Relaxed structures from a DFT study of a Ge dangling bond (backed by two Si and one Ge) near the interface of SiO2 on relaxed Si0.25Ge0.75(001)

They can include metastable forms and reference structures, such as a clean host or a free molecule. Learned potentials proposed many of the starting structures, and made any amorphous part.

A reaction's end (Ge70H5O72Si66, charge +1), relaxed in r2SCAN:
213
Lattice="11.2212 0 0 0 11.2212 0 0.0683 0.5976 30.4881" pbc="T T T"
O 10.585 5.561 0.105
O 11.148 0.318 0.352
O 3.582 11.124 0.444
Ge 6.683 1.177 0.499
Ge 1.68 7.425 0.478
O 5.381 9.3 0.459
Si 4.803 4.818 0.712
Si 6.688 6.38 0.719
Si 0.979 1.486 0.814
Si 10.09 10.375 0.82
Si 9.644 4.492 0.889
Si 5.891 8.37 1.712
Si 2.77 0.377 1.82
Ge 5.678 2.936 1.926
Ge 2.913 5.815 1.864
Ge 8.351 0.188 2.026
Ge 0.106 8.645 1.952
Ge 11.058 3.036 2.107
Ge 8.317 5.75 2.318
Ge 4.182 1.605 3.325
Ge 1.464 4.407 3.325
Ge 4.305 7.263 3.278
Ge 7.056 9.82 3.316
Ge 1.587 10.024 3.309
Ge 9.868 7.272 3.412
Ge 9.716 1.595 3.513
Ge 7.02 4.192 3.583
Ge 0.043 0.134 4.738
Si 2.835 3.007 4.749
Si 2.921 8.621 4.736
Ge 5.594 11.305 4.681
Ge 5.574 5.745 4.782
Ge 0.036 5.785 4.767
Si 8.485 8.613 4.817
Si 8.443 2.94 4.982
Ge 1.442 1.595 6.124
Ge 1.478 7.222 6.113
Ge 7.067 7.167 6.133
Si 4.236 9.972 6.147
Ge 7.002 1.486 6.18
Si 4.182 4.363 6.166
Si 9.866 4.382 6.193
Si 9.862 9.98 6.163
Ge 2.851 0.155 7.533
Ge 5.594 2.957 7.542
Ge 0.035 8.593 7.548
Ge 5.637 8.591 7.528
Ge 0.034 2.983 7.558
Ge 2.824 5.772 7.552
Ge 8.464 5.765 7.567
Ge 8.468 11.345 7.57
Ge 4.208 1.575 8.999
Ge 9.845 1.576 8.981
Ge 7.055 4.332 8.97
Ge 1.442 4.359 8.991
Ge 4.225 7.196 8.964
Ge 9.837 7.196 8.993
Ge 7.058 9.949 8.984
Ge 1.459 9.971 8.987
Si 2.846 2.991 10.383
Si 8.474 2.971 10.371
Ge 5.611 5.75 10.359
Ge 11.218 5.736 10.39
Si 2.858 8.582 10.382
Si 8.439 8.588 10.379
Ge 0.028 11.373 10.398
Ge 5.641 11.37 10.388
Si 4.21 4.366 11.748
Ge 1.449 7.151 11.748
Ge 7.033 7.178 11.746
Si 4.241 9.959 11.743
Si 9.811 9.962 11.724
Ge 1.464 1.608 11.782
Ge 7.087 1.594 11.77
Si 9.826 4.327 11.768
Ge 5.65 3.045 13.131
Ge 8.427 5.73 13.126
Ge 11.177 8.544 13.075
Ge 2.906 11.382 13.134
Ge 11.246 3.003 13.206
Ge 2.821 5.702 13.191
Ge 5.593 8.565 13.167
Ge 8.498 11.373 13.167
Ge 1.392 9.953 14.401
Ge 9.834 7.087 14.546
Ge 7.085 9.929 14.545
Ge 4.33 1.613 14.557
Ge 9.851 1.601 14.631
Ge 7.011 4.437 14.64
Ge 4.141 7.18 14.608
Ge 1.443 4.333 14.724
Si 2.656 8.572 15.893
Si 8.517 8.563 15.918
Ge 0.092 11.338 15.947
Si 2.883 2.864 16.048
Si 8.427 3.022 15.976
Ge 5.777 11.39 15.961
Ge 11.24 5.817 16.131
Ge 5.542 5.857 16.1
Ge 3.771 10.373 16.956
Si 2.036 0.859 17.142
Si 10.334 9.505 17.117
Si 7.223 1.557 17.337
Si 7.073 7.313 17.313
Si 0.845 7.819 17.262
Si 4.264 4.27 17.405
Ge 9.857 4.253 17.485
H 10.848 3.214 18.032
H 5.476 9.001 18.165
O 8.439 0.899 18.267
H 4.049 9.947 18.422
O 3.312 5.082 18.513
O 7.733 6.452 18.498
O 6.307 8.567 18.49
Si 5.56 2.649 18.566
O 9.918 9.937 18.658
O 1.882 0.783 18.799
O 1.049 7.696 18.91
O 4.39 1.572 18.997
Si 8.871 5.558 19.248
Si 9.047 11.099 19.362
Si 2.948 1.571 19.738
O 0.901 5.212 19.659
O 2.309 3.034 19.847
Si 2.393 4.62 19.772
O 9.967 6.625 19.8
O 6.237 3.168 19.942
Si 0.351 6.703 19.987
O 7.723 10.375 20
Si 6.655 9.204 20.071
O 9.979 0.632 20.461
O 8.141 4.859 20.519
O 5.207 9.728 20.556
Si 6.709 4.272 21.008
O 5.58 5.432 21.039
O 7.15 8.008 21.023
O 3.193 0.976 21.201
O 2.985 5.125 21.176
O 3.981 7.517 21.261
O 0.704 7.159 21.487
Si 4.224 5.979 21.717
Si 4.4 8.984 21.787
Si 10.555 11.474 21.947
O 10.026 9.962 22.146
O 3.111 9.819 22.238
O 0.943 11.45 22.192
O 6.854 3.517 22.41
Si 2.548 11.344 22.404
Si 6.939 7.97 22.654
O 5.536 8.763 22.945
O 9.9 1.254 23.019
Si 0.523 6.914 23.074
O 6.911 6.453 23.169
O 4.235 5.847 23.324
O 11.034 5.499 23.386
O 8.15 8.681 23.39
Si 9.672 9.159 23.494
O 10.766 8.018 23.706
O 3.093 0.65 23.828
O 1.948 7.014 23.81
Si 6.572 3.053 23.931
O 5.184 2.248 24.062
O 9.83 3.475 24.336
O 7.713 1.993 24.353
Si 9.326 1.965 24.354
Si 3.217 6.31 24.506
Si 10.148 5.004 24.649
Si 7.192 5.919 24.688
O 6.592 4.416 24.827
O 9.689 10.108 24.76
Si 4.084 1.391 24.884
O 8.794 5.866 24.85
O 2.796 5.009 25.343
O 3.942 7.391 25.455
O 9.825 1.241 25.712
O 3.184 2.439 25.707
O 6.535 7 25.71
O 4.777 11.589 25.946
O 10.995 5.129 26.009
Si 10.242 10.928 26
O 0.634 10.799 26.11
Si 3.219 3.881 26.413
Si 5.201 7.6 26.454
O 5.237 9.168 26.87
O 4.664 4.2 27.056
Si 4.524 10.593 27.218
O 9.593 10.297 27.341
O 2.917 10.44 27.369
Si 1.437 11.037 27.505
O 2.194 3.861 27.634
Si 10.744 5.08 27.599
O 1.342 1.388 27.823
O 5.021 6.716 27.797
O 9.238 5.588 27.936
O 10.952 3.563 28.169
Si 5.249 5.161 28.213
O 6.812 4.758 28.323
O 0.591 6.105 28.27
Si 1.19 2.876 28.404
Si 10.305 9.756 28.691
O 0.645 10.23 28.666
O 5.051 11.178 28.653
O 10.343 8.158 28.873
Si 8.081 5.434 29.054
Si 0.186 7.086 29.5
O 4.528 4.956 29.645
H 7.439 2.324 29.745
O 7.542 6.833 29.724
O 9.497 10.4 29.926
O 1.582 2.85 29.963
O 8.678 4.479 30.241
Si 5.108 11.345 30.29
H 2.755 9.046 30.445

A reaction's end (Ge70H5O72Si66, charge +1), relaxed in r2SCAN:
213
Lattice="11.2212 0 0 0 11.2212 0 0.0683 0.5976 30.4881" pbc="T T T"
O 10.589 5.566 0.112
O 11.145 0.321 0.354
O 3.584 11.128 0.442
Ge 6.682 1.179 0.496
Ge 1.68 7.43 0.476
O 5.382 9.305 0.457
Si 4.802 4.822 0.706
Si 6.688 6.383 0.716
Si 0.978 1.49 0.811
Si 10.089 10.377 0.819
Si 9.644 4.496 0.889
Si 5.892 8.373 1.708
Si 2.77 0.381 1.816
Ge 5.678 2.94 1.922
Ge 2.913 5.82 1.86
Ge 8.35 0.192 2.024
Ge 0.107 8.648 1.952
Ge 11.058 3.039 2.107
Ge 8.317 5.754 2.317
Ge 4.182 1.609 3.323
Ge 1.465 4.412 3.322
Ge 4.305 7.266 3.275
Ge 7.055 9.824 3.314
Ge 1.588 10.029 3.308
Ge 9.868 7.276 3.411
Ge 9.715 1.599 3.512
Ge 7.019 4.196 3.582
Ge 0.043 0.139 4.737
Si 2.835 3.012 4.747
Si 2.923 8.625 4.736
Ge 5.594 11.308 4.679
Ge 5.574 5.749 4.781
Ge 0.037 5.788 4.766
Si 8.485 8.617 4.815
Si 8.444 2.944 4.982
Ge 1.441 1.601 6.121
Ge 1.479 7.227 6.112
Ge 7.068 7.172 6.132
Si 4.239 9.974 6.149
Ge 7.001 1.491 6.179
Si 4.181 4.368 6.165
Si 9.868 4.385 6.194
Si 9.861 9.985 6.162
Ge 2.851 0.161 7.529
Ge 5.594 2.963 7.541
Ge 0.034 8.598 7.547
Ge 5.642 8.594 7.534
Ge 0.036 2.987 7.561
Ge 2.825 5.778 7.552
Ge 8.464 5.77 7.565
Ge 8.466 11.349 7.569
Ge 4.206 1.582 8.996
Ge 9.842 1.58 8.98
Ge 7.055 4.337 8.969
Ge 1.444 4.367 8.994
Ge 4.227 7.197 8.968
Ge 9.836 7.201 8.992
Ge 1.459 9.979 8.983
Ge 7.063 9.954 8.992
Si 2.849 2.999 10.385
Si 8.473 2.977 10.369
Ge 11.215 5.744 10.391
Ge 5.616 5.75 10.367
Si 2.859 8.592 10.378
Si 8.445 8.589 10.389
Ge 0.027 11.377 10.395
Ge 5.638 11.378 10.386
Ge 1.458 7.16 11.742
Si 4.243 9.965 11.745
Si 9.826 9.962 11.736
Ge 1.454 1.623 11.775
Ge 7.085 1.595 11.769
Si 9.819 4.336 11.765
Si 4.218 4.361 11.762
Ge 7.03 7.186 11.755
Ge 8.418 5.73 13.128
Ge 11.188 8.526 13.091
Ge 2.898 11.395 13.12
Ge 11.239 3.017 13.201
Ge 5.68 3.056 13.155
Ge 2.828 5.719 13.184
Ge 5.587 8.575 13.178
Ge 8.49 11.372 13.16
Ge 1.397 9.984 14.426
Ge 9.82 7.091 14.549
Ge 4.301 1.62 14.575
Ge 9.829 1.613 14.61
Ge 4.159 7.17 14.624
Ge 7.104 9.91 14.556
Ge 1.439 4.365 14.702
Ge 7.003 4.471 14.681
Si 2.65 8.532 15.924
Si 8.502 8.529 15.933
Ge 0.042 11.358 15.941
Si 2.869 2.926 16.04
Si 8.447 3.043 15.972
Ge 5.843 11.416 15.978
Ge 11.231 5.818 16.116
Ge 5.575 5.917 16.151
Ge 3.698 10.51 16.675
Si 1.955 0.959 17.098
Si 10.293 9.523 17.114
Si 0.788 7.827 17.262
Si 7.256 1.607 17.369
Si 4.271 4.308 17.4
Si 7.056 7.396 17.437
Ge 9.915 4.213 17.486
H 10.938 3.164 17.951
O 8.451 0.917 18.279
O 7.754 6.289 18.39
O 3.318 5.114 18.509
O 6.475 8.56 18.455
Si 5.532 2.645 18.561
O 1.866 0.797 18.747
O 9.895 9.944 18.655
O 4.369 1.526 18.902
O 0.979 7.681 18.901
Si 8.873 5.483 19.23
H 2.55 9.398 19.273
H 3.268 9.595 19.259
Si 9.018 11.093 19.389
Si 2.95 1.561 19.692
O 0.909 5.199 19.658
O 2.346 3.038 19.801
Si 2.409 4.627 19.768
O 9.939 6.563 19.816
O 6.129 3.125 19.985
Si 0.32 6.673 19.993
Si 6.655 9.167 19.957
O 7.7 10.396 20.026
O 9.979 0.63 20.465
O 8.125 4.758 20.472
O 5.208 9.695 20.489
Si 6.684 4.24 21.005
O 5.59 5.43 21.038
O 7.16 8.014 20.992
O 3.202 0.969 21.151
O 2.998 5.112 21.176
O 3.976 7.509 21.274
O 0.689 7.152 21.48
Si 4.235 5.977 21.719
Si 4.427 8.99 21.744
Si 10.57 11.478 21.945
O 3.138 9.829 22.215
O 10.064 9.961 22.15
O 0.963 11.466 22.167
O 6.857 3.506 22.413
Si 2.569 11.346 22.372
Si 6.954 7.989 22.608
O 5.556 8.783 22.913
O 9.917 1.253 23.026
Si 0.528 6.911 23.072
O 6.916 6.473 23.152
O 4.245 5.827 23.326
O 11.042 5.495 23.383
O 8.167 8.679 23.37
Si 9.684 9.156 23.49
O 10.779 8.016 23.714
O 3.108 0.671 23.792
O 1.959 7.006 23.794
Si 6.582 3.06 23.938
O 5.194 2.259 24.079
O 9.844 3.475 24.344
O 7.724 2.002 24.361
Si 9.336 1.966 24.356
Si 3.227 6.307 24.498
Si 10.152 5.008 24.645
Si 7.198 5.938 24.665
O 6.601 4.433 24.818
O 8.8 5.874 24.836
O 9.691 10.101 24.761
Si 4.083 1.395 24.874
O 2.799 5.014 25.348
O 3.948 7.393 25.444
O 9.832 1.238 25.715
O 3.176 2.437 25.699
O 6.544 7.01 25.701
O 4.761 11.585 25.938
O 10.996 5.142 26.008
Si 10.243 10.923 25.998
O 0.636 10.792 26.115
Si 3.22 3.878 26.408
Si 5.207 7.602 26.441
O 5.236 9.168 26.87
O 4.666 4.189 27.056
Si 4.52 10.592 27.213
O 9.592 10.297 27.343
O 2.916 10.436 27.381
Si 1.436 11.034 27.509
O 2.196 3.859 27.631
Si 10.745 5.084 27.595
O 1.34 1.386 27.826
O 5.026 6.713 27.782
O 9.24 5.592 27.938
O 10.951 3.566 28.164
Si 5.25 5.16 28.203
O 6.813 4.756 28.326
O 0.592 6.105 28.274
Si 1.189 2.877 28.399
O 5.053 11.181 28.647
Si 10.303 9.757 28.691
O 0.642 10.231 28.673
O 10.34 8.159 28.877
Si 8.081 5.435 29.051
Si 0.185 7.088 29.501
O 4.529 4.963 29.64
H 7.443 2.33 29.746
O 7.542 6.835 29.724
O 9.494 10.4 29.929
O 1.578 2.855 29.961
O 8.679 4.483 30.241
Si 5.108 11.347 30.282
H 2.755 9.052 30.445

A reaction's end (Ge70H5O72Si66, charge +1), relaxed in HSE06:
213
Lattice="11.2212 0 0 0 11.2212 0 0.0683 0.5976 30.4881" pbc="T T T"
O 10.559 5.57 0.115
O 11.135 0.303 0.374
Ge 6.68 1.171 0.504
Ge 1.67 7.417 0.493
O 5.377 9.294 0.464
O 3.583 11.118 0.457
Si 4.796 4.823 0.733
Si 6.679 6.378 0.745
Si 0.965 1.476 0.812
Si 10.082 10.36 0.836
Si 9.63 4.495 0.901
Si 5.88 8.369 1.723
Si 2.761 0.376 1.822
Ge 5.672 2.931 1.931
Ge 2.904 5.813 1.882
Ge 8.341 0.182 2.035
Ge 0.101 8.636 1.97
Ge 11.053 3.035 2.109
Ge 8.31 5.749 2.339
Ge 4.172 1.604 3.332
Ge 1.458 4.401 3.337
Ge 4.297 7.265 3.289
Ge 7.048 9.815 3.327
Ge 1.582 10.026 3.318
Ge 9.864 7.27 3.43
Ge 9.709 1.594 3.517
Ge 7.011 4.184 3.593
Ge 0.037 0.134 4.744
Si 2.917 8.624 4.747
Ge 5.585 11.302 4.685
Si 2.83 3.005 4.76
Ge 5.568 5.743 4.788
Ge 0.031 5.78 4.78
Si 8.479 8.611 4.829
Si 8.439 2.936 4.992
Ge 1.437 1.592 6.131
Ge 1.475 7.221 6.122
Ge 7.063 7.163 6.14
Ge 6.995 1.482 6.186
Si 4.176 4.362 6.172
Si 9.862 4.377 6.202
Si 4.232 9.971 6.157
Si 9.858 9.98 6.169
Ge 2.847 0.156 7.541
Ge 5.59 2.958 7.547
Ge 5.636 8.59 7.535
Ge 0.031 2.98 7.566
Ge 2.822 5.771 7.56
Ge 8.461 5.762 7.574
Ge 0.03 8.593 7.555
Ge 8.464 11.342 7.577
Ge 4.205 1.577 9.006
Ge 9.843 1.573 8.988
Ge 7.053 4.329 8.978
Ge 1.442 4.357 9.001
Ge 4.226 7.194 8.971
Ge 9.833 7.195 8.999
Ge 7.057 9.946 8.994
Ge 1.456 9.97 8.995
Si 2.847 2.993 10.396
Si 8.472 2.968 10.375
Ge 5.612 5.749 10.368
Ge 11.217 5.737 10.394
Si 2.861 8.585 10.384
Si 8.438 8.585 10.39
Ge 0.027 11.373 10.407
Ge 5.639 11.372 10.393
Ge 1.456 7.154 11.744
Si 4.24 9.96 11.748
Si 9.812 9.958 11.733
Ge 1.465 1.608 11.792
Ge 7.085 1.592 11.774
Si 9.822 4.326 11.766
Si 4.216 4.364 11.76
Ge 7.03 7.178 11.76
Ge 5.661 3.046 13.145
Ge 8.427 5.722 13.129
Ge 11.19 8.541 13.076
Ge 2.909 11.381 13.146
Ge 11.244 3.009 13.205
Ge 2.829 5.716 13.191
Ge 5.587 8.571 13.179
Ge 8.486 11.363 13.169
Ge 1.398 9.952 14.419
Ge 9.844 7.087 14.533
Ge 4.338 1.607 14.572
Ge 9.841 1.599 14.616
Ge 4.141 7.186 14.627
Ge 7.09 9.915 14.566
Ge 1.448 4.348 14.712
Ge 7.007 4.448 14.66
Si 8.524 8.527 15.909
Si 2.653 8.573 15.927
Ge 0.078 11.347 15.935
Si 2.885 2.885 16.03
Si 8.439 3.019 15.97
Ge 5.782 11.381 15.989
Ge 11.243 5.821 16.119
Ge 5.57 5.898 16.113
Ge 3.747 10.407 16.968
Si 2.016 0.898 17.107
Si 10.314 9.516 17.1
Si 7.221 1.575 17.335
Si 0.819 7.83 17.262
Si 4.264 4.301 17.373
Si 7.084 7.351 17.37
Ge 9.917 4.205 17.467
H 10.929 3.161 17.966
O 8.392 0.922 18.32
O 7.763 6.295 18.391
O 6.5 8.533 18.419
Si 5.543 2.673 18.528
O 3.306 5.098 18.489
H 3.85 10.056 18.506
O 9.881 9.958 18.638
O 1.856 0.84 18.772
O 4.374 1.578 18.933
O 1.008 7.7 18.913
Si 8.892 5.483 19.212
Si 9.026 11.107 19.374
H 4.6 9.915 19.61
Si 2.945 1.604 19.692
O 0.901 5.215 19.654
Si 2.399 4.647 19.75
O 9.943 6.582 19.8
O 2.336 3.065 19.868
O 6.18 3.148 19.941
Si 6.767 9.097 19.887
Si 0.323 6.694 19.98
O 7.724 10.358 20.047
O 5.186 9.655 20.394
O 9.968 0.63 20.473
O 8.145 4.793 20.482
Si 6.713 4.234 20.986
O 7.105 7.988 20.99
O 3.237 0.976 21.139
O 2.993 5.168 21.146
O 5.601 5.409 21.064
O 4.033 7.511 21.328
O 0.677 7.152 21.482
Si 4.249 5.946 21.736
Si 4.397 8.983 21.801
Si 10.583 11.509 21.945
O 3.128 9.861 22.161
O 10.138 9.981 22.176
O 0.977 11.534 22.158
O 6.872 3.492 22.394
Si 2.572 11.399 22.363
Si 6.963 8.031 22.613
O 5.611 8.943 22.857
O 9.921 1.268 23.029
Si 0.527 6.906 23.069
O 6.835 6.55 23.193
O 4.217 5.791 23.334
O 8.207 8.704 23.3
O 11.039 5.497 23.389
Si 9.722 9.169 23.494
O 10.791 8.014 23.725
O 3.134 0.663 23.788
O 1.961 7.004 23.789
Si 6.589 3.063 23.919
O 5.218 2.235 24.062
O 7.739 2.027 24.363
Si 9.348 1.973 24.366
O 9.874 3.473 24.371
Si 3.214 6.297 24.509
Si 10.142 5.016 24.647
Si 7.171 5.949 24.676
O 6.573 4.444 24.785
O 8.772 5.865 24.782
O 9.665 10.08 24.782
Si 4.104 1.397 24.876
O 2.786 5.026 25.378
O 3.967 7.394 25.416
O 9.825 1.222 25.713
O 3.2 2.457 25.674
O 6.545 7.005 25.737
O 4.76 11.586 25.946
O 10.955 5.189 26.016
Si 10.228 10.909 26.012
O 0.618 10.768 26.109
Si 3.218 3.878 26.422
Si 5.196 7.601 26.455
O 5.219 9.168 26.865
O 4.653 4.195 27.079
Si 4.51 10.593 27.224
O 9.582 10.297 27.358
O 2.905 10.441 27.364
Si 1.421 11.026 27.5
O 2.185 3.833 27.629
Si 10.72 5.088 27.604
O 1.315 1.378 27.791
O 4.991 6.712 27.785
O 9.217 5.587 27.954
O 10.934 3.558 28.129
Si 5.233 5.167 28.228
O 6.795 4.77 28.339
O 0.576 6.088 28.291
Si 1.162 2.861 28.386
Si 10.301 9.75 28.701
O 0.637 10.229 28.667
O 5.037 11.169 28.657
O 10.346 8.154 28.865
Si 8.063 5.438 29.075
Si 0.173 7.08 29.513
H 7.434 2.315 29.744
O 4.518 4.98 29.661
O 7.522 6.832 29.747
O 1.54 2.825 29.944
O 9.498 10.384 29.94
O 8.663 4.481 30.255
Si 5.102 11.336 30.298
H 2.743 9.034 30.447

A reaction's end (Ge70H5O72Si66, charge +1), relaxed in HSE06:
213
Lattice="11.2212 0 0 0 11.2212 0 0.0683 0.5976 30.4881" pbc="T T T"
O 10.572 5.578 0.128
O 11.142 0.311 0.376
Ge 6.682 1.173 0.497
Ge 1.675 7.422 0.487
O 5.383 9.297 0.465
O 3.59 11.117 0.46
Si 4.802 4.827 0.725
Si 6.688 6.379 0.74
Si 0.975 1.482 0.807
Si 10.089 10.366 0.832
Si 9.639 4.5 0.903
Si 5.888 8.371 1.718
Si 2.767 0.38 1.819
Ge 5.677 2.934 1.925
Ge 2.91 5.819 1.875
Ge 8.346 0.188 2.029
Ge 0.108 8.642 1.966
Ge 11.062 3.039 2.108
Ge 8.316 5.753 2.339
Ge 4.177 1.611 3.329
Ge 1.465 4.408 3.332
Ge 4.302 7.269 3.283
Ge 7.055 9.82 3.322
Ge 1.587 10.03 3.315
Ge 9.868 7.278 3.426
Ge 9.713 1.599 3.513
Ge 7.014 4.188 3.59
Ge 0.04 0.139 4.739
Si 2.922 8.629 4.743
Ge 5.59 11.306 4.68
Si 2.834 3.012 4.756
Ge 5.571 5.748 4.783
Ge 0.035 5.785 4.774
Si 8.483 8.617 4.826
Si 8.443 2.941 4.988
Ge 1.439 1.599 6.125
Ge 1.478 7.228 6.117
Ge 7.065 7.169 6.136
Ge 6.998 1.487 6.182
Si 4.179 4.369 6.169
Si 9.865 4.383 6.198
Si 4.237 9.976 6.153
Si 9.86 9.986 6.166
Ge 2.849 0.162 7.532
Ge 5.593 2.964 7.542
Ge 5.639 8.594 7.535
Ge 0.034 2.987 7.563
Ge 2.824 5.778 7.556
Ge 8.463 5.768 7.569
Ge 0.032 8.599 7.55
Ge 8.465 11.348 7.573
Ge 4.204 1.583 8.999
Ge 9.841 1.581 8.984
Ge 7.054 4.337 8.973
Ge 1.442 4.366 8.998
Ge 4.225 7.2 8.971
Ge 9.833 7.202 8.995
Ge 1.459 9.979 8.986
Ge 7.06 9.953 8.994
Si 2.848 2.999 10.39
Si 8.472 2.978 10.372
Ge 11.214 5.745 10.391
Ge 5.614 5.752 10.367
Si 2.858 8.594 10.381
Si 8.441 8.59 10.39
Ge 0.027 11.378 10.398
Ge 5.636 11.379 10.387
Ge 1.458 7.161 11.742
Si 4.241 9.966 11.746
Si 9.822 9.963 11.731
Ge 1.453 1.624 11.781
Ge 7.084 1.596 11.767
Si 9.818 4.338 11.764
Si 4.217 4.363 11.76
Ge 7.027 7.186 11.758
Ge 8.418 5.73 13.128
Ge 11.182 8.528 13.084
Ge 2.899 11.393 13.126
Ge 11.237 3.022 13.202
Ge 5.678 3.058 13.15
Ge 2.829 5.721 13.183
Ge 5.583 8.578 13.18
Ge 8.49 11.372 13.156
Ge 1.39 9.978 14.421
Ge 9.819 7.096 14.548
Ge 4.306 1.624 14.575
Ge 9.825 1.614 14.607
Ge 4.155 7.173 14.627
Ge 7.104 9.914 14.554
Ge 1.437 4.371 14.702
Ge 7.002 4.469 14.679
Si 2.633 8.529 15.919
Si 8.502 8.533 15.931
Ge 0.045 11.361 15.93
Si 2.872 2.931 16.03
Si 8.445 3.041 15.972
Ge 5.849 11.424 15.975
Ge 11.226 5.823 16.114
Ge 5.579 5.918 16.147
Ge 3.687 10.52 16.641
Si 1.956 0.971 17.087
Si 10.293 9.532 17.108
Si 0.777 7.832 17.267
Si 7.252 1.614 17.376
Si 4.271 4.308 17.389
Si 7.065 7.393 17.433
Ge 9.923 4.208 17.481
H 10.947 3.158 17.942
O 8.435 0.932 18.302
O 7.777 6.288 18.372
O 3.32 5.116 18.493
O 6.482 8.548 18.455
Si 5.523 2.651 18.553
O 9.893 9.969 18.641
O 1.871 0.805 18.735
O 4.366 1.528 18.888
O 0.964 7.687 18.905
H 2.627 9.458 19.133
Si 8.877 5.474 19.225
H 3.366 9.555 19.165
Si 9.015 11.1 19.393
O 0.919 5.205 19.646
Si 2.95 1.57 19.681
O 2.352 3.047 19.785
Si 2.417 4.634 19.754
O 9.941 6.544 19.825
O 6.106 3.138 19.976
Si 0.32 6.669 19.995
Si 6.659 9.161 19.952
O 7.705 10.385 20.02
O 9.974 0.626 20.475
O 8.115 4.747 20.453
O 5.21 9.691 20.472
Si 6.678 4.236 21
O 7.155 8.016 20.995
O 3.2 0.987 21.141
O 5.595 5.43 21.059
O 3.009 5.121 21.156
O 3.986 7.517 21.282
O 0.685 7.133 21.486
Si 4.235 5.983 21.722
Si 4.433 9.002 21.735
Si 10.579 11.486 21.951
O 3.145 9.846 22.193
O 10.088 9.97 22.171
O 0.971 11.483 22.161
O 6.861 3.491 22.399
Si 2.576 11.361 22.363
Si 6.951 8.007 22.609
O 5.559 8.812 22.905
O 9.93 1.258 23.033
Si 0.518 6.902 23.078
O 6.904 6.499 23.163
O 4.219 5.83 23.324
O 11.034 5.488 23.393
O 8.166 8.702 23.355
Si 9.684 9.157 23.494
O 10.762 8.003 23.707
O 3.117 0.676 23.784
O 1.941 7.005 23.811
Si 6.588 3.055 23.926
O 5.218 2.228 24.069
O 7.744 2.022 24.36
Si 9.352 1.964 24.366
O 9.886 3.462 24.378
Si 3.215 6.31 24.505
Si 10.149 5.004 24.657
Si 7.184 5.936 24.663
O 6.577 4.434 24.793
O 8.782 5.845 24.828
O 9.685 10.076 24.782
Si 4.095 1.39 24.869
O 2.804 5.02 25.362
O 3.947 7.393 25.443
O 9.824 1.217 25.719
O 3.204 2.451 25.683
O 6.537 7 25.708
O 4.751 11.579 25.943
O 10.978 5.174 26.022
Si 10.235 10.906 26.009
O 0.626 10.772 26.12
Si 3.226 3.879 26.413
Si 5.203 7.6 26.443
O 5.231 9.165 26.869
O 4.659 4.195 27.081
Si 4.513 10.585 27.217
O 9.587 10.293 27.358
O 2.91 10.429 27.382
Si 1.43 11.024 27.507
O 2.191 3.839 27.623
Si 10.735 5.081 27.606
O 1.333 1.376 27.809
O 5.022 6.715 27.784
O 9.233 5.583 27.962
O 10.946 3.555 28.144
Si 5.245 5.169 28.221
O 6.804 4.761 28.349
O 0.584 6.087 28.299
Si 1.179 2.863 28.385
Si 10.305 9.751 28.699
O 0.641 10.229 28.677
O 5.043 11.168 28.654
O 10.349 8.155 28.874
Si 8.074 5.434 29.074
Si 0.177 7.081 29.512
H 7.441 2.326 29.745
O 4.526 4.987 29.657
O 7.536 6.829 29.749
O 1.558 2.834 29.947
O 9.501 10.386 29.941
O 8.673 4.482 30.261
Si 5.106 11.336 30.288
H 2.75 9.04 30.447
